Relaxed structures from a DFT study of the reaction Si2H6 → SiH3* + SiH3* (dissociative adsorption) on bare Ru(0001)

They can include metastable forms and reference structures, such as a clean host or a free molecule. Learned potentials proposed many of the starting structures, and made any amorphous part.

A slab (H6Ru64Si2), relaxed in r2SCAN+rVV10 with the first 32 atoms held:
72
Lattice="10.788 0 0 -5.394 9.3427 0 0 0 25" pbc="T T F"
Ru 0 1.557 6
Ru 2.697 1.557 6
Ru 5.394 1.557 6
Ru 8.091 1.557 6
Ru -1.348 3.893 6
Ru 1.349 3.893 6
Ru 4.046 3.893 6
Ru 6.743 3.893 6
Ru -2.697 6.229 6
Ru 0 6.229 6
Ru 2.697 6.229 6
Ru 5.394 6.229 6
Ru -4.045 8.564 6
Ru -1.348 8.564 6
Ru 1.349 8.564 6
Ru 4.046 8.564 6
Ru 1.349 0.779 8.126
Ru 4.045 0.779 8.126
Ru 6.743 0.779 8.126
Ru 9.44 0.779 8.126
Ru 0 3.114 8.126
Ru 2.697 3.114 8.126
Ru 5.394 3.114 8.126
Ru 8.091 3.114 8.126
Ru -1.348 5.45 8.126
Ru 1.349 5.45 8.126
Ru 4.046 5.45 8.126
Ru 6.743 5.45 8.126
Ru -2.697 7.786 8.126
Ru 0 7.786 8.126
Ru 2.697 7.786 8.126
Ru 5.394 7.786 8.126
Ru 2.699 1.546 10.231
Ru 8.09 1.546 10.248
Ru 4.051 3.888 10.233
Ru -2.704 6.23 10.236
Ru -0.011 6.234 10.225
Ru 5.402 6.226 10.235
Ru -4.039 8.575 10.218
Ru 1.332 8.564 10.234
Ru 4.047 8.564 10.242
Ru -0.001 1.555 10.256
Ru 5.395 1.559 10.252
Ru -1.344 3.896 10.254
Ru 1.345 3.904 10.254
Ru 6.729 3.897 10.262
Ru 2.695 6.222 10.251
Ru -1.346 8.565 10.258
Ru 1.333 0.765 12.282
Ru 4.055 0.751 12.289
Ru 6.722 0.802 12.288
Ru 9.447 0.806 12.303
Ru -0.047 3.079 12.312
Ru 5.442 3.078 12.315
Ru 8.088 3.096 12.298
Ru 6.797 5.436 12.319
Ru -1.395 5.456 12.31
Ru -2.698 7.788 12.281
Ru -0.026 7.794 12.293
Ru 5.423 7.819 12.317
Ru 2.693 3.043 12.368
Ru 1.309 5.43 12.386
Ru 2.649 7.83 12.378
Ru 4.05 5.461 12.5
H 5.406 4.665 13.385
H -0.023 4.777 13.402
H 2.711 2.823 14.05
Si 2.616 4.606 14.143
Si 4.126 7.199 14.135
H 2.513 7.958 14.066
H 2.529 4.595 15.627
H 4.128 7.195 15.623

A slab (H6Ru64Si2), relaxed in r2SCAN+rVV10 with the first 32 atoms held:
72
Lattice="10.788 0 0 -5.394 9.3427 0 0 0 25" pbc="T T F"
Ru 0 1.557 6
Ru 2.697 1.557 6
Ru 5.394 1.557 6
Ru 8.091 1.557 6
Ru -1.348 3.893 6
Ru 1.348 3.893 6
Ru 4.045 3.893 6
Ru 6.743 3.893 6
Ru -2.697 6.228 6
Ru 0 6.228 6
Ru 2.697 6.228 6
Ru 5.394 6.228 6
Ru -4.045 8.564 6
Ru -1.348 8.564 6
Ru 1.348 8.564 6
Ru 4.045 8.564 6
Ru 1.348 0.779 8.126
Ru 4.045 0.779 8.126
Ru 6.743 0.779 8.126
Ru 9.44 0.779 8.126
Ru 0 3.114 8.126
Ru 2.697 3.114 8.126
Ru 5.394 3.114 8.126
Ru 8.091 3.114 8.126
Ru -1.348 5.45 8.126
Ru 1.348 5.45 8.126
Ru 4.045 5.45 8.126
Ru 6.743 5.45 8.126
Ru -2.697 7.786 8.126
Ru 0 7.786 8.126
Ru 2.697 7.786 8.126
Ru 5.394 7.786 8.126
Ru 2.693 1.552 10.248
Ru 8.095 1.555 10.235
Ru -1.356 3.904 10.242
Ru 1.349 3.904 10.226
Ru 0.003 6.227 10.245
Ru 2.687 6.223 10.227
Ru 5.397 6.234 10.247
Ru 1.335 8.565 10.242
Ru 0 1.557 10.253
Ru 5.392 1.562 10.262
Ru 4.042 3.895 10.257
Ru 6.737 3.891 10.262
Ru -2.7 6.229 10.262
Ru -4.043 8.563 10.261
Ru -1.35 8.567 10.262
Ru 4.045 8.564 10.253
Ru 1.343 0.729 12.293
Ru 4.061 0.752 12.298
Ru 6.726 0.799 12.293
Ru 9.459 0.768 12.291
Ru 5.416 3.102 12.301
Ru 8.065 3.118 12.293
Ru 6.773 5.45 12.298
Ru -1.365 5.467 12.299
Ru -2.695 7.784 12.294
Ru -0.023 7.791 12.299
Ru 5.434 7.815 12.293
Ru 2.759 3.048 12.379
Ru -0.091 3.068 12.382
Ru 4.135 5.429 12.378
Ru 1.306 5.475 12.427
Ru 2.692 7.888 12.381
H -0.35 2.751 13.985
H 2.861 2.869 14.044
H 4.34 5.428 14.044
H 2.832 8.268 13.986
Si 1.284 3.823 14.084
Si 2.726 6.319 14.084
H 1.262 3.771 15.567
H 2.761 6.362 15.567

A slab (H6Ru64Si2), relaxed in r2SCAN+rVV10 with the first 32 atoms held:
72
Lattice="10.788 0 0 -5.394 9.3427 0 0 0 25" pbc="T T F"
Ru 0 1.557 6
Ru 2.697 1.557 6
Ru 5.394 1.557 6
Ru 8.091 1.557 6
Ru -1.348 3.893 6
Ru 1.349 3.893 6
Ru 4.046 3.893 6
Ru 6.743 3.893 6
Ru -2.697 6.229 6
Ru 0 6.229 6
Ru 2.697 6.229 6
Ru 5.394 6.229 6
Ru -4.045 8.564 6
Ru -1.348 8.564 6
Ru 1.349 8.564 6
Ru 4.046 8.564 6
Ru 1.349 0.779 8.126
Ru 4.045 0.779 8.126
Ru 6.743 0.779 8.126
Ru 9.44 0.779 8.126
Ru 0 3.114 8.126
Ru 2.697 3.114 8.126
Ru 5.394 3.114 8.126
Ru 8.091 3.114 8.126
Ru -1.348 5.45 8.126
Ru 1.349 5.45 8.126
Ru 4.046 5.45 8.126
Ru 6.743 5.45 8.126
Ru -2.697 7.786 8.126
Ru 0 7.786 8.126
Ru 2.697 7.786 8.126
Ru 5.394 7.786 8.126
Ru 5.391 1.553 10.249
Ru 8.091 1.554 10.248
Ru 1.346 3.889 10.208
Ru -0.011 6.221 10.238
Ru 2.704 6.221 10.238
Ru -1.359 8.574 10.238
Ru 1.347 8.572 10.238
Ru 4.052 8.573 10.238
Ru -0.002 1.559 10.256
Ru 2.695 1.559 10.256
Ru -1.353 3.907 10.255
Ru 4.045 3.907 10.254
Ru 6.741 3.891 10.263
Ru -2.694 6.233 10.255
Ru 5.388 6.233 10.255
Ru -4.047 8.555 10.269
Ru 1.345 0.732 12.296
Ru 4.038 0.774 12.293
Ru 6.74 0.827 12.296
Ru 9.443 0.774 12.293
Ru 5.409 3.118 12.295
Ru 8.068 3.117 12.295
Ru -1.4 5.446 12.308
Ru 4.092 5.447 12.307
Ru 6.739 5.451 12.298
Ru -2.714 7.787 12.294
Ru 5.406 7.786 12.294
Ru -0.08 3.069 12.387
Ru 2.771 3.069 12.388
Ru 1.346 5.472 12.382
Ru -0.048 7.82 12.375
Ru 2.736 7.819 12.375
H -0.239 2.84 14.03
H 2.93 2.846 14.032
Si 1.346 3.867 14.073
Si 1.345 7 14.117
H -0.138 8.029 14.051
H 2.829 8.03 14.051
H 1.344 3.875 15.556
H 1.345 6.967 15.599

A slab (H6Ru64Si2), relaxed in r2SCAN+rVV10 with the first 32 atoms held:
72
Lattice="10.788 0 0 -5.394 9.3427 0 0 0 25" pbc="T T F"
Ru 0 1.557 6
Ru 2.697 1.557 6
Ru 5.394 1.557 6
Ru 8.091 1.557 6
Ru -1.348 3.893 6
Ru 1.349 3.893 6
Ru 4.046 3.893 6
Ru 6.743 3.893 6
Ru -2.697 6.229 6
Ru 0 6.229 6
Ru 2.697 6.229 6
Ru 5.394 6.229 6
Ru -4.045 8.564 6
Ru -1.348 8.564 6
Ru 1.349 8.564 6
Ru 4.046 8.564 6
Ru 1.349 0.779 8.126
Ru 4.045 0.779 8.126
Ru 6.743 0.779 8.126
Ru 9.44 0.779 8.126
Ru 0 3.114 8.126
Ru 2.697 3.114 8.126
Ru 5.394 3.114 8.126
Ru 8.091 3.114 8.126
Ru -1.348 5.45 8.126
Ru 1.349 5.45 8.126
Ru 4.046 5.45 8.126
Ru 6.743 5.45 8.126
Ru -2.697 7.786 8.126
Ru 0 7.786 8.126
Ru 2.697 7.786 8.126
Ru 5.394 7.786 8.126
Ru -0.001 1.552 10.247
Ru 5.387 1.555 10.235
Ru 1.343 3.904 10.227
Ru 4.048 3.904 10.242
Ru -2.703 6.234 10.247
Ru 0.006 6.222 10.227
Ru 2.689 6.227 10.243
Ru 1.358 8.565 10.242
Ru 2.692 1.556 10.252
Ru 8.088 1.562 10.261
Ru -1.35 3.895 10.257
Ru 6.743 3.892 10.261
Ru 5.393 6.229 10.263
Ru -4.053 8.562 10.26
Ru -1.353 8.564 10.253
Ru 4.043 8.567 10.263
Ru 1.348 0.729 12.293
Ru 4.02 0.769 12.289
Ru 6.75 0.799 12.292
Ru 9.417 0.752 12.298
Ru 5.412 3.118 12.292
Ru 8.062 3.102 12.301
Ru 6.705 5.448 12.298
Ru 4.055 5.469 12.299
Ru -2.743 7.815 12.294
Ru 2.713 7.791 12.299
Ru 5.384 7.783 12.294
Ru -0.071 3.045 12.38
Ru 2.778 3.067 12.38
Ru -1.447 5.428 12.381
Ru 1.384 5.476 12.427
Ru -0.003 7.888 12.38
H 3.007 2.774 13.997
H -0.19 2.856 14.039
H -1.672 5.414 14.039
H -0.142 8.24 13.995
Si 1.4 3.822 14.083
Si -0.039 6.317 14.083
H 1.41 3.771 15.566
H -0.079 6.35 15.566

A slab (H6Ru64Si2), relaxed in r2SCAN+rVV10 with the first 32 atoms held:
72
Lattice="10.788 0 0 -5.394 9.3427 0 0 0 25" pbc="T T F"
Ru 0 1.557 6
Ru 2.697 1.557 6
Ru 5.394 1.557 6
Ru 8.091 1.557 6
Ru -1.348 3.893 6
Ru 1.349 3.893 6
Ru 4.046 3.893 6
Ru 6.743 3.893 6
Ru -2.697 6.229 6
Ru 0 6.229 6
Ru 2.697 6.229 6
Ru 5.394 6.229 6
Ru -4.045 8.564 6
Ru -1.348 8.564 6
Ru 1.349 8.564 6
Ru 4.046 8.564 6
Ru 1.349 0.779 8.126
Ru 4.045 0.779 8.126
Ru 6.743 0.779 8.126
Ru 9.44 0.779 8.126
Ru 0 3.114 8.126
Ru 2.697 3.114 8.126
Ru 5.394 3.114 8.126
Ru 8.091 3.114 8.126
Ru -1.348 5.45 8.126
Ru 1.349 5.45 8.126
Ru 4.046 5.45 8.126
Ru 6.743 5.45 8.126
Ru -2.697 7.786 8.126
Ru 0 7.786 8.126
Ru 2.697 7.786 8.126
Ru 5.394 7.786 8.126
Ru -0.003 1.546 10.229
Ru -1.357 3.896 10.241
Ru 1.358 3.889 10.224
Ru -2.706 6.238 10.234
Ru 2.705 6.222 10.224
Ru -1.361 8.567 10.234
Ru 1.342 8.57 10.241
Ru 4.054 8.573 10.229
Ru 2.696 1.565 10.263
Ru 5.393 1.551 10.252
Ru 8.089 1.559 10.255
Ru 4.034 3.9 10.263
Ru 6.748 3.897 10.252
Ru -0.002 6.23 10.254
Ru 5.387 6.226 10.263
Ru -4.042 8.562 10.271
Ru 1.356 0.756 12.293
Ru 4.023 0.803 12.296
Ru 6.742 0.832 12.295
Ru 9.444 0.776 12.285
Ru 2.732 3.109 12.309
Ru 5.386 3.119 12.296
Ru 8.044 3.088 12.295
Ru 4.068 5.422 12.309
Ru 6.71 5.458 12.296
Ru -2.72 7.799 12.295
Ru 5.417 7.79 12.293
Ru -0.01 3.049 12.368
Ru -1.422 5.449 12.383
Ru 1.371 5.437 12.413
Ru 2.748 7.827 12.368
Ru -0.036 7.85 12.383
H -0.155 2.703 13.996
H 2.975 8.127 13.996
Si -0.01 4.576 14.113
H -1.588 5.44 14.069
Si 1.426 7.063 14.113
H -0.11 7.999 14.069
H -0.019 4.54 15.596
H 1.455 7.091 15.596

A slab (H6Ru64Si2), relaxed in r2SCAN+rVV10 with the first 32 atoms held:
72
Lattice="10.788 0 0 -5.394 9.3427 0 0 0 25" pbc="T T F"
Ru 0 1.557 6
Ru 2.697 1.557 6
Ru 5.394 1.557 6
Ru 8.091 1.557 6
Ru -1.348 3.893 6
Ru 1.348 3.893 6
Ru 4.045 3.893 6
Ru 6.743 3.893 6
Ru -2.697 6.228 6
Ru 0 6.228 6
Ru 2.697 6.228 6
Ru 5.394 6.228 6
Ru -4.045 8.564 6
Ru -1.348 8.564 6
Ru 1.348 8.564 6
Ru 4.045 8.564 6
Ru 1.348 0.779 8.126
Ru 4.045 0.779 8.126
Ru 6.743 0.779 8.126
Ru 9.44 0.779 8.126
Ru 0 3.114 8.126
Ru 2.697 3.114 8.126
Ru 5.394 3.114 8.126
Ru 8.091 3.114 8.126
Ru -1.348 5.45 8.126
Ru 1.348 5.45 8.126
Ru 4.045 5.45 8.126
Ru 6.743 5.45 8.126
Ru -2.697 7.786 8.126
Ru 0 7.786 8.126
Ru 2.697 7.786 8.126
Ru 5.394 7.786 8.126
Ru 1.351 3.884 10.233
Ru 4.039 3.884 10.233
Ru -0.003 6.224 10.24
Ru 5.393 6.223 10.239
Ru -4.035 8.572 10.228
Ru -1.362 8.571 10.228
Ru 1.348 8.578 10.225
Ru 4.042 8.579 10.225
Ru 8.089 1.548 10.264
Ru -0.008 1.556 10.263
Ru 2.694 1.564 10.27
Ru 5.398 1.555 10.263
Ru -1.345 3.897 10.253
Ru 6.735 3.898 10.253
Ru -2.699 6.229 10.255
Ru 2.695 6.229 10.253
Ru 1.362 0.8 12.293
Ru 4.027 0.802 12.293
Ru 6.754 0.816 12.311
Ru 9.422 0.817 12.311
Ru -0.012 3.086 12.296
Ru 2.695 3.093 12.294
Ru 5.399 3.086 12.296
Ru 8.087 3.114 12.296
Ru -1.399 5.428 12.295
Ru 6.785 5.43 12.295
Ru -2.7 7.793 12.284
Ru 1.305 5.392 12.382
Ru 4.078 5.392 12.383
Ru -0.066 7.816 12.367
Ru 2.694 7.819 12.412
Ru 5.451 7.816 12.365
H -0.428 7.869 13.998
H 5.815 7.884 13.996
H 1.209 5.246 14.066
H 4.164 5.24 14.065
Si 1.261 7.05 14.111
Si 4.131 7.05 14.11
H 1.221 7.062 15.594
H 4.17 7.059 15.593
